Relaxed structures: C2/m CuAl(001) on I-43d Y2C3(100)

3 cells of CuAl(001) on 1 of Y2C3(100), with [130] along [001]; the film is strained by −2.6% and −4.6% in the plane and +3.2% along its normal. The learned potential PET-MAD placed the film on the substrate, for up to three pairs of terminations. DFT then relaxed up to 6 Å on each side of the interface, with the rest of the substrate held and the rest of the film rigid, and the same atoms of each slab alone.

The interface (45 Al, 36 C, 45 Cu and 24 Y atoms), relaxed in r2SCAN+rVV10:
150
Lattice="8.2206 0 0 0 8.2206 0 0 0 43.2" pbc="T T F"
C 6.581 1.657 7.172
C 5.761 6.549 7.179
C 7.739 2.022 7.514
C 4.598 6.191 7.519
C 2.058 8.212 7.558
Y 4.532 0.466 7.733
Y 7.81 7.745 7.73
C 2.07 0.006 8.855
Y 1.525 2.493 8.896
Y 2.592 5.739 8.906
C 3.798 3.622 9.133
C 0.327 4.603 9.137
C 4.071 2.39 9.483
C 0.041 5.832 9.491
C 6.172 8.219 9.657
Y 6.571 2.431 9.763
Y 5.764 5.786 9.768
C 6.162 0 11
Y 3.689 0.425 10.973
Y 0.424 7.795 10.975
C 0.328 2.084 11.105
C 3.777 6.13 11.133
C 1.649 2.013 11.365
C 2.455 6.271 11.364
C 6.17 4.107 11.706
Y 3.683 3.689 11.774
Y 0.426 4.521 11.773
Y 6.578 1.642 12.998
C 6.165 4.11 13.049
Y 5.753 6.578 12.998
C 4.11 0.361 13.411
C 4.11 1.694 13.411
C 0 6.527 13.411
C 0 7.86 13.411
Y 1.66 1.672 13.8
C 2.054 4.123 13.796
Y 2.452 6.579 13.813
Y 4.475 3.721 15.048
Y 7.82 4.498 15.036
C 2.048 4.105 15.157
C 6.543 1.889 15.441
C 7.863 2.086 15.54
C 5.775 6.298 15.454
C 4.455 6.145 15.629
Y 7.843 7.747 15.824
Y 4.543 0.457 15.917
C 2.066 8.186 15.939
Y 1.606 2.484 17.018
Y 2.467 5.779 17.035
C 4.05 2.438 17.235
C 0.046 5.723 17.195
C 2.015 0.038 17.272
C 4.237 3.674 17.741
C 6.563 8.148 17.735
C 7.969 4.547 17.766
Y 6.574 2.467 17.871
Y 5.651 5.713 17.886
C 5.579 0.121 18.597
Y 0.322 7.261 19.073
Y 3.422 0.972 19.187
Cu 3.295 4.129 19.587
Cu 0.554 4.113 19.742
Cu 0.395 1.604 20.113
Cu 3.103 6.562 20.058
Cu 6.077 1.259 20.31
Cu 5.655 7.083 20.295
Al 7.251 5.481 21.335
Al 1.97 2.791 21.42
Al 4.639 2.776 21.42
Al 4.499 5.439 21.587
Al 1.872 8.179 21.564
Al 7.362 0.015 21.746
Al 1.744 5.423 21.741
Al 7.371 2.812 21.812
Al 4.564 0.037 22.084
Cu 5.873 4.197 23.125
Cu 0.613 1.292 23.222
Cu 3.085 1.516 23.204
Cu 3.308 3.988 23.218
Cu 0.402 6.897 23.191
Cu 6.09 6.683 23.263
Al 4.94 2.392 24.523
Al 7.675 5.119 24.542
Al 2.196 7.874 24.538
Al 6.987 0.342 24.559
Cu 7.327 2.743 24.575
Al 1.494 3.095 24.581
Cu 1.846 5.479 24.599
Al 4.235 5.816 24.563
Cu 4.587 8.218 24.616
Cu 3.076 1.513 25.887
Cu 5.816 4.253 25.887
Cu 0.336 6.994 25.887
Cu 0.577 1.259 25.971
Cu 3.317 4 25.971
Cu 6.058 6.74 25.971
Al 7.359 2.715 27.222
Al 1.879 5.455 27.222
Al 4.619 8.195 27.222
Al 4.611 2.712 27.465
Al 7.352 5.452 27.465
Al 1.871 8.192 27.465
Al 1.864 2.706 27.709
Al 4.604 5.446 27.709
Al 7.345 8.186 27.709
Cu 3.41 1.17 29.042
Cu 5.908 1.423 28.959
Cu 6.15 3.91 29.042
Cu 0.427 4.163 28.959
Cu 0.67 6.65 29.042
Cu 3.168 6.903 28.959
Al 7.736 2.328 30.344
Al 2.255 5.068 30.344
Al 4.995 7.808 30.344
Al 1.54 0.304 30.375
Cu 1.899 2.684 30.359
Al 4.28 3.044 30.375
Cu 4.639 5.424 30.359
Al 7.021 5.784 30.375
Cu 7.38 8.165 30.359
Cu 3.378 1.205 31.726
Cu 5.869 1.455 31.675
Cu 6.119 3.945 31.726
Cu 0.388 4.195 31.675
Cu 0.638 6.685 31.726
Cu 3.129 6.935 31.675
Al 1.93 2.65 32.968
Al 4.67 5.39 32.968
Al 7.41 8.13 32.968
Al 7.412 2.65 33.224
Al 1.931 5.39 33.224
Al 4.671 8.131 33.224
Al 4.665 2.656 33.48
Al 7.405 5.396 33.48
Al 1.925 8.136 33.48
Cu 6.227 1.097 34.819
Cu 0.473 1.37 34.754
Cu 0.747 3.837 34.819
Cu 3.213 4.111 34.754
Cu 3.487 6.577 34.819
Cu 5.953 6.851 34.754
Al 2.34 2.243 35.993
Cu 4.714 2.61 36.048
Al 5.08 4.983 35.993
Cu 7.454 5.35 36.048
Al 7.821 7.723 35.993
Cu 1.974 8.09 36.048
Al 4.359 0.223 36.078
Al 7.1 2.964 36.078
Al 1.619 5.704 36.078

The strained slab of C2/m CuAl(001) alone (45 Al and 45 Cu atoms), relaxed in r2SCAN+rVV10:
90
Lattice="8.2206 0 0 0 8.2206 0 0 0 30.24" pbc="T T F"
Cu 0.315 1.556 7.097
Cu 3.056 4.295 7.097
Cu 5.796 7.036 7.097
Cu 6.031 1.32 7.184
Cu 0.551 4.06 7.184
Cu 3.291 6.8 7.184
Al 1.842 0.029 8.41
Al 4.582 2.769 8.411
Al 7.323 5.51 8.411
Al 1.904 2.707 8.521
Al 4.645 5.446 8.52
Al 7.384 8.188 8.522
Al 4.555 0.055 8.831
Al 7.296 2.796 8.831
Al 1.816 5.536 8.831
Cu 0.59 1.281 10.185
Cu 3.122 1.49 10.17
Cu 3.33 4.021 10.184
Cu 5.862 4.23 10.171
Cu 6.07 6.761 10.185
Cu 0.382 6.97 10.17
Al 6.991 0.358 11.538
Al 4.936 2.418 11.499
Al 1.511 3.099 11.538
Al 7.676 5.158 11.499
Al 4.251 5.839 11.538
Al 2.196 7.898 11.499
Cu 4.595 0.017 11.561
Cu 7.335 2.757 11.561
Cu 1.855 5.497 11.561
Cu 0.588 1.277 12.939
Cu 3.087 1.531 12.856
Cu 3.328 4.018 12.939
Cu 5.827 4.271 12.856
Cu 6.068 6.758 12.939
Cu 0.346 7.012 12.856
Al 7.37 2.733 14.191
Al 1.889 5.473 14.191
Al 4.629 8.213 14.191
Al 4.622 2.73 14.434
Al 7.362 5.47 14.434
Al 1.882 8.21 14.434
Al 1.875 2.724 14.677
Al 4.615 5.464 14.677
Al 7.355 8.204 14.677
Cu 5.918 1.441 15.928
Cu 0.438 4.181 15.928
Cu 3.178 6.921 15.928
Cu 3.42 1.188 16.011
Cu 6.161 3.928 16.011
Cu 0.68 6.668 16.011
Al 1.551 0.322 17.344
Al 7.746 2.346 17.313
Cu 1.91 2.702 17.328
Al 4.291 3.062 17.344
Al 2.266 5.086 17.313
Cu 4.65 5.442 17.328
Al 7.031 5.802 17.344
Al 5.006 7.827 17.313
Cu 7.39 8.183 17.328
Cu 5.879 1.473 18.644
Cu 0.399 4.213 18.644
Cu 3.139 6.953 18.644
Cu 3.389 1.223 18.695
Cu 6.129 3.963 18.695
Cu 0.649 6.703 18.695
Al 1.94 2.668 19.936
Al 4.681 5.408 19.936
Al 7.421 8.148 19.936
Al 7.422 2.668 20.192
Al 1.942 5.409 20.192
Al 4.682 8.149 20.192
Al 4.676 2.674 20.449
Al 7.416 5.414 20.449
Al 1.936 8.154 20.449
Cu 0.483 1.389 21.722
Cu 3.224 4.129 21.722
Cu 5.964 6.869 21.722
Cu 6.238 1.115 21.788
Cu 0.758 3.855 21.788
Cu 3.498 6.595 21.788
Al 4.37 0.241 23.046
Al 2.351 2.261 22.962
Cu 4.725 2.628 23.017
Al 7.11 2.982 23.046
Al 5.091 5.001 22.962
Cu 7.465 5.368 23.017
Al 1.63 5.722 23.046
Al 7.831 7.741 22.962
Cu 1.984 8.108 23.017

The interface (45 Al, 36 C, 45 Cu and 24 Y atoms), relaxed in r2SCAN+rVV10:
150
Lattice="8.2206 0 0 0 8.2206 0 0 0 43.2" pbc="T T F"
C 6.581 1.657 7.12
C 5.761 6.549 7.127
C 7.739 2.022 7.462
C 4.598 6.191 7.467
C 2.058 8.212 7.506
Y 4.532 0.466 7.681
Y 7.81 7.745 7.678
C 2.07 0.006 8.803
Y 1.525 2.493 8.844
Y 2.592 5.739 8.854
C 3.798 3.622 9.081
C 0.327 4.603 9.085
C 4.071 2.39 9.431
C 0.041 5.832 9.439
C 6.172 8.219 9.605
Y 6.571 2.431 9.711
Y 5.764 5.786 9.716
C 6.162 0 10.948
Y 3.689 0.425 10.921
Y 0.424 7.795 10.923
C 0.328 2.084 11.053
C 3.777 6.13 11.081
C 1.649 2.013 11.313
C 2.455 6.271 11.312
Y 3.683 3.689 11.722
C 6.17 4.107 11.654
Y 0.426 4.521 11.721
Y 6.578 1.642 12.946
Y 5.753 6.578 12.946
C 6.165 4.11 12.997
C 4.11 0.361 13.358
C 4.11 1.694 13.358
C 0 6.527 13.358
C 0 7.86 13.358
C 2.05 4.124 13.749
Y 1.67 1.673 13.767
Y 2.438 6.572 13.767
Y 4.5 3.708 15.012
Y 7.811 4.514 14.993
C 2.054 4.11 15.11
C 6.556 1.981 15.38
C 5.747 6.161 15.388
C 7.871 2.096 15.598
C 4.444 6.131 15.688
Y 4.529 0.429 15.799
Y 7.815 7.789 15.779
C 2.058 8.214 15.873
Y 1.646 2.476 16.98
Y 2.44 5.787 17.023
C 2.017 0.02 17.224
C 4.126 2.39 17.156
C 8.208 5.791 17.155
C 7.99 4.602 17.728
C 6.372 8.162 17.661
C 4.266 3.584 17.766
Y 6.643 2.471 17.886
Y 5.653 5.716 17.919
C 6.025 0.085 18.923
Y 0.346 7.396 19.005
Y 3.583 0.959 19.078
Cu 0.675 4.109 19.529
Cu 3.344 4.135 19.539
Cu 0.501 1.68 20.147
Cu 3.439 6.585 20.107
Cu 5.796 7.121 20.443
Cu 6.319 1.212 20.458
Al 2.263 2.67 21.332
Al 1.656 5.668 21.32
Cu 1.977 0.04 21.421
Cu 4.694 2.763 21.447
Al 7.165 3.224 21.364
Al 5.017 5.106 21.385
Cu 7.463 5.566 21.396
Al 7.861 7.893 21.812
Al 4.28 0.449 21.917
Cu 0.518 1.619 22.837
Cu 6.242 1.386 22.948
Cu 0.69 4.076 22.911
Cu 3.226 4.282 22.855
Cu 3.375 6.72 22.896
Cu 5.912 6.998 22.917
Al 1.974 0.02 24.118
Al 7.486 5.541 24.127
Al 4.739 2.76 24.154
Al 2.012 2.768 24.411
Al 4.729 5.486 24.426
Al 7.46 0.071 24.481
Al 4.706 0.013 24.71
Al 7.493 2.811 24.679
Al 1.978 5.504 24.686
Cu 3.287 1.486 25.932
Cu 6.027 4.226 25.932
Cu 0.547 6.966 25.932
Cu 0.789 1.232 26.015
Cu 3.529 3.973 26.015
Cu 6.269 6.713 26.015
Cu 4.759 0.007 27.332
Al 7.14 0.366 27.348
Al 5.115 2.391 27.317
Cu 7.499 2.747 27.332
Al 1.66 3.107 27.348
Al 7.855 5.131 27.317
Cu 2.018 5.487 27.332
Al 4.4 5.847 27.348
Al 2.374 7.871 27.317
Cu 3.247 1.524 28.648
Cu 5.987 4.264 28.648
Cu 0.507 7.005 28.648
Cu 0.748 1.27 28.732
Cu 3.488 4.011 28.732
Cu 6.229 6.751 28.732
Al 7.53 2.726 29.983
Al 2.05 5.466 29.983
Al 4.79 8.206 29.983
Al 4.782 2.723 30.226
Al 7.522 5.463 30.226
Al 2.042 8.203 30.226
Al 2.035 2.716 30.47
Al 4.775 5.457 30.47
Al 7.516 8.197 30.47
Cu 6.079 1.43 31.713
Cu 0.598 4.171 31.713
Cu 3.339 6.911 31.713
Cu 3.584 1.183 31.762
Cu 6.324 3.923 31.762
Cu 0.844 6.663 31.762
Al 1.728 0.299 33.133
Al 7.909 2.337 33.111
Cu 2.079 2.685 33.058
Al 4.468 3.039 33.133
Al 2.429 5.078 33.111
Cu 4.82 5.426 33.058
Al 7.208 5.78 33.133
Al 5.169 7.818 33.111
Cu 7.56 8.166 33.058
Cu 6.055 1.451 34.446
Cu 0.575 4.191 34.446
Cu 3.315 6.931 34.446
Cu 3.575 1.193 34.478
Cu 6.315 3.933 34.478
Cu 0.834 6.673 34.478
Al 2.067 2.693 35.654
Al 4.807 5.433 35.654
Al 7.547 8.173 35.654
Al 7.602 2.64 36.17
Al 4.777 2.731 36.172
Al 2.122 5.38 36.17
Al 7.517 5.471 36.172
Al 4.862 8.12 36.17
Al 2.036 8.212 36.172

The strained slab of C2/m CuAl(001) alone (45 Al and 45 Cu atoms), relaxed in r2SCAN+rVV10:
90
Lattice="8.2206 0 0 0 8.2206 0 0 0 30.24" pbc="T T F"
Cu 0.439 1.576 7.141
Cu 3.179 4.316 7.141
Cu 5.919 7.056 7.141
Cu 6.273 1.222 7.157
Cu 0.792 3.962 7.157
Cu 3.533 6.702 7.157
Al 2.36 2.395 8.34
Al 5.1 5.135 8.34
Al 7.84 7.875 8.34
Al 4.368 0.387 8.361
Al 7.108 3.127 8.361
Al 1.628 5.867 8.361
Cu 1.988 0.026 8.519
Cu 4.729 2.767 8.519
Cu 7.469 5.507 8.519
Cu 6.21 1.285 9.847
Cu 0.492 1.522 9.791
Cu 0.729 4.025 9.847
Cu 3.232 4.262 9.791
Cu 3.469 6.766 9.847
Cu 5.973 7.002 9.791
Al 4.773 2.723 11.09
Al 7.513 5.463 11.09
Al 2.033 8.203 11.09
Al 2.036 2.718 11.308
Al 4.776 5.458 11.308
Al 7.516 8.198 11.308
Al 7.497 2.738 11.573
Al 2.017 5.478 11.573
Al 4.757 8.219 11.573
Cu 3.317 1.444 12.827
Cu 6.057 4.185 12.827
Cu 0.577 6.925 12.827
Cu 0.819 1.191 12.91
Cu 3.559 3.931 12.91
Cu 6.299 6.672 12.91
Al 7.17 0.325 14.243
Al 5.145 2.349 14.212
Cu 7.529 2.706 14.227
Al 1.69 3.065 14.243
Al 7.885 5.09 14.212
Cu 2.048 5.446 14.227
Al 4.43 5.806 14.243
Al 2.404 7.83 14.212
Cu 4.789 8.186 14.227
Cu 3.277 1.483 15.543
Cu 6.017 4.223 15.543
Cu 0.537 6.963 15.543
Cu 0.778 1.229 15.627
Cu 3.518 3.969 15.627
Cu 6.259 6.71 15.627
Al 7.56 2.685 16.878
Al 2.08 5.425 16.878
Al 4.82 8.165 16.878
Al 4.812 2.682 17.121
Al 7.553 5.422 17.121
Al 2.072 8.162 17.121
Al 2.065 2.675 17.364
Al 4.805 5.415 17.364
Al 7.545 8.156 17.364
Cu 6.109 1.389 18.608
Cu 0.628 4.129 18.608
Cu 3.369 6.87 18.608
Cu 3.614 1.142 18.657
Cu 6.354 3.882 18.657
Cu 0.874 6.622 18.657
Al 1.758 0.258 20.028
Al 7.939 2.296 20.006
Cu 2.11 2.644 19.953
Al 4.498 2.998 20.028
Al 2.459 5.036 20.006
Cu 4.85 5.384 19.953
Al 7.238 5.738 20.028
Al 5.199 7.777 20.006
Cu 7.59 8.124 19.953
Cu 6.085 1.409 21.341
Cu 0.605 4.149 21.341
Cu 3.345 6.89 21.341
Cu 3.604 1.151 21.373
Cu 6.345 3.892 21.373
Cu 0.864 6.632 21.373
Al 2.097 2.652 22.549
Al 4.837 5.392 22.549
Al 7.577 8.132 22.549
Al 7.632 2.599 23.065
Al 4.806 2.69 23.067
Al 2.152 5.339 23.065
Al 7.547 5.43 23.067
Al 4.892 8.079 23.065
Al 2.066 8.17 23.067

The interface (45 Al, 36 C, 45 Cu and 24 Y atoms), relaxed in r2SCAN+rVV10:
150
Lattice="8.2206 0 0 0 8.2206 0 0 0 43.2" pbc="T T F"
C 6.604 1.637 7.012
C 7.754 2.011 7.384
C 2.134 8.033 7.435
Y 4.481 0.628 7.608
Y 7.898 7.802 7.685
C 1.969 0.031 8.722
Y 1.537 2.527 8.783
Y 2.501 5.798 8.872
C 3.807 3.763 8.961
C 0.306 4.609 9.015
C 8.166 5.856 9.228
C 4.079 2.503 9.274
C 5.821 8.176 9.374
Y 6.561 2.359 9.628
Y 5.7 5.741 9.712
C 6.178 8.147 10.696
Y 3.692 0.452 10.804
Y 0.46 7.822 10.86
C 0.32 2.101 11.013
C 3.724 6.129 11.109
C 1.655 2.048 11.222
C 2.398 6.357 11.225
C 6.151 4.168 11.545
Y 3.68 3.676 11.627
Y 0.388 4.523 11.622
Y 6.578 1.642 12.841
Y 5.753 6.578 12.841
C 6.165 4.11 12.892
C 4.11 0.361 13.253
C 4.11 1.694 13.253
C 0 6.527 13.253
C 0 7.86 13.253
C 2.055 4.11 13.614
Y 1.642 1.642 13.666
Y 2.468 6.578 13.666
Y 4.483 3.73 14.854
Y 7.838 4.496 14.902
C 2.052 4.153 14.98
C 6.559 1.863 15.325
C 7.868 2.081 15.319
C 5.786 6.289 15.323
C 4.46 6.142 15.44
Y 7.826 7.731 15.693
C 2.044 8.176 15.726
Y 4.568 0.442 15.758
Y 1.675 2.413 16.716
C 2.349 0.009 17.023
Y 2.46 5.768 16.952
C 4.123 2.466 17.107
C 0.049 5.735 17.253
C 4.38 3.697 17.48
C 7.864 4.511 17.567
C 6.502 8.146 17.602
Y 5.664 5.727 17.75
Y 6.638 2.407 17.834
C 5.65 0.008 18.624
C 0.808 1.614 18.821
Y 3.307 0.881 19.033
Y 0.097 7.443 19.124
C 1.358 2.744 19.264
Cu 0.016 4.277 19.812
Cu 2.545 3.966 20.208
Cu 2.861 6.561 20.176
Cu 5.379 7.006 20.259
Cu 5.807 1.211 20.377
Cu 0.09 1.597 20.636
Al 6.874 5.635 21.52
Al 4.125 2.679 21.6
Al 1.538 0.008 21.745
Al 6.824 2.994 21.661
Al 1.326 5.482 21.702
Al 4.139 5.399 21.887
Al 4.221 8.168 21.927
Al 7.019 0.11 22.17
Al 1.391 2.775 22.322
Cu 5.589 4.103 23.315
Cu 2.933 1.283 23.445
Cu 5.42 1.57 23.441
Cu 8.098 4.342 23.448
Cu 0.163 6.779 23.392
Cu 2.692 6.93 23.422
Al 1.096 0.372 24.737
Al 7.247 2.461 24.736
Al 3.824 3.131 24.739
Cu 6.921 0.063 24.774
Cu 1.42 2.768 24.843
Al 1.767 5.156 24.78
Cu 4.163 5.509 24.776
Al 6.539 5.895 24.758
Al 4.524 7.907 24.78
Cu 2.948 1.271 26.093
Cu 5.688 4.011 26.093
Cu 0.208 6.751 26.093
Cu 5.434 1.512 26.176
Cu 8.175 4.252 26.176
Cu 2.694 6.992 26.176
Al 6.89 0.073 27.427
Al 1.41 2.814 27.427
Al 4.15 5.554 27.427
Al 1.407 0.066 27.671
Al 4.147 2.806 27.671
Al 6.887 5.546 27.671
Al 4.14 0.059 27.914
Al 6.881 2.799 27.914
Al 1.4 5.539 27.914
Cu 0.118 1.362 29.165
Cu 2.605 1.605 29.248
Cu 2.858 4.103 29.165
Cu 5.345 4.345 29.248
Cu 5.598 6.843 29.165
Cu 8.085 7.085 29.248
Al 6.503 0.45 30.549
Al 1.023 3.19 30.549
Al 3.763 5.93 30.549
Cu 4.119 0.094 30.565
Al 4.479 2.475 30.581
Cu 6.859 2.834 30.565
Al 7.219 5.215 30.581
Cu 1.379 5.574 30.565
Al 1.738 7.956 30.581
Cu 0.149 1.324 31.881
Cu 2.64 1.573 31.932
Cu 2.889 4.064 31.881
Cu 5.38 4.313 31.932
Cu 5.63 6.804 31.881
Cu 8.12 7.054 31.932
Al 4.085 0.125 33.173
Al 6.825 2.865 33.173
Al 1.344 5.605 33.173
Al 6.825 0.126 33.429
Al 1.345 2.866 33.429
Al 4.085 5.606 33.429
Al 1.35 0.12 33.686
Al 4.09 2.86 33.686
Al 6.831 5.6 33.686
Cu 5.545 1.408 34.959
Cu 8.012 1.682 35.024
Cu 0.065 4.148 34.959
Cu 2.532 4.422 35.024
Cu 2.805 6.888 34.959
Cu 5.272 7.162 35.024
Al 3.678 0.535 36.199
Al 6.418 3.275 36.199
Al 0.938 6.016 36.199
Cu 1.304 0.169 36.254
Al 1.658 2.554 36.283
Cu 4.044 2.909 36.254
Al 4.398 5.295 36.283
Cu 6.785 5.649 36.254
Al 7.138 8.035 36.283
